Relaxed point defects in LiBiSe4Ag5Ta5Te20Cs12 (F222)

Each is one defect in a periodic cell, named by the atoms that it adds and removes. Nearby atoms may have rearranged, and its site needn't be the most stable one. Unless it was free, the lattice is the bulk crystal's, which may come from another functional.

One Ag vacancy (Ag9Bi2Cs24Li2Se8Ta10Te40, net moment 0.8 μB), relaxed in r2SCAN+rVV10:
95
Lattice="-12.8274 0 0 -28.8617 0 13.1149 3.2069 22.4409 0" pbc="T T T"
Ag -9.619 7.381 0.016
Ta -6.411 7.412 0.001
Ta 0.002 7.4 0.001
Ta -9.621 15.043 0.008
Ta -3.208 15.042 0.008
Ag -6.414 15.079 0.01
Ag -0.001 15.081 0.011
Se -14.468 1.439 1.479
Se -8.064 1.427 1.491
Te -14.283 5.852 1.535
Te -7.852 5.861 1.549
Te -4.929 8.948 1.529
Te -11.099 13.509 1.541
Te -4.686 13.505 1.538
Se -7.97 20.999 1.471
Se -1.557 21.024 1.498
Te -11.36 8.93 1.552
Te -8.179 16.594 1.557
Te -1.768 16.592 1.559
Cs -11.135 3.574 1.732
Cs -4.714 3.579 1.72
Cs -11.322 18.875 1.711
Cs -4.896 18.888 1.705
Cs -14.432 11.214 1.76
Cs -8.024 11.212 1.768
Cs -22.499 0.028 4.606
Cs -16.007 0.066 4.623
Cs -19.195 7.407 4.771
Cs -12.868 7.376 4.79
Cs -16.028 14.992 4.794
Cs -9.604 14.989 4.793
Te -19.154 2.152 4.982
Te -12.78 2.303 5.032
Te -22.571 5.241 5.012
Te -22.308 9.658 5.022
Te -15.896 9.675 5.021
Te -19.371 12.72 5.027
Te -12.958 12.731 5.025
Te -19.093 17.24 5.008
Te -12.682 17.225 5.011
Te -16.16 20.295 4.993
Te -9.749 20.28 4.991
Te -16.091 5.067 5.052
Ag -20.848 3.698 6.545
Ta -17.669 3.679 6.548
Ag -14.429 18.76 6.543
Ta -24.026 3.678 6.552
Ag -24.05 11.188 6.565
Ta -20.845 11.19 6.57
Ag -17.64 11.186 6.582
Ta -14.432 11.203 6.57
Ta -24.049 18.762 6.553
Ag -20.841 18.762 6.553
Ta -17.635 18.777 6.554
Te -22.536 2.151 8.114
Te -28.911 2.302 8.063
Te -25.609 5.055 8.055
Te -19.13 5.23 8.095
Te -19.386 9.646 8.11
Te -25.798 9.665 8.112
Te -28.729 12.737 8.112
Te -22.314 12.728 8.109
Te -22.582 17.234 8.099
Te -16.173 17.247 8.103
Te -25.527 20.28 8.11
Te -19.116 20.298 8.109
Cs -28.835 7.373 8.327
Cs -22.51 7.405 8.347
Cs -25.656 14.992 8.335
Cs -19.241 14.993 8.329
Cs -19.19 0.028 8.5
Cs -25.683 0.069 8.482
Cs -36.967 3.578 11.383
Cs -30.548 3.573 11.371
Cs -33.66 11.213 11.362
Cs -27.252 11.215 11.372
Cs -30.385 18.884 11.402
Cs -23.959 18.873 11.396
Se -33.624 1.428 11.611
Se -27.221 1.442 11.624
Te -33.833 5.869 11.561
Te -27.401 5.86 11.574
Te -30.324 8.938 11.572
Te -36.756 8.955 11.596
Te -30.588 13.508 11.593
Te -24.175 13.506 11.595
Te -33.513 16.581 11.565
Te -27.099 16.584 11.566
Se -33.72 21.023 11.604
Se -27.306 20.996 11.631
Bi -38.484 0.007 13.104
Li -35.275 0.007 13.107
Bi -32.066 0.007 13.112
Li -28.861 -0.001 13.108
Ag -32.065 7.382 13.102
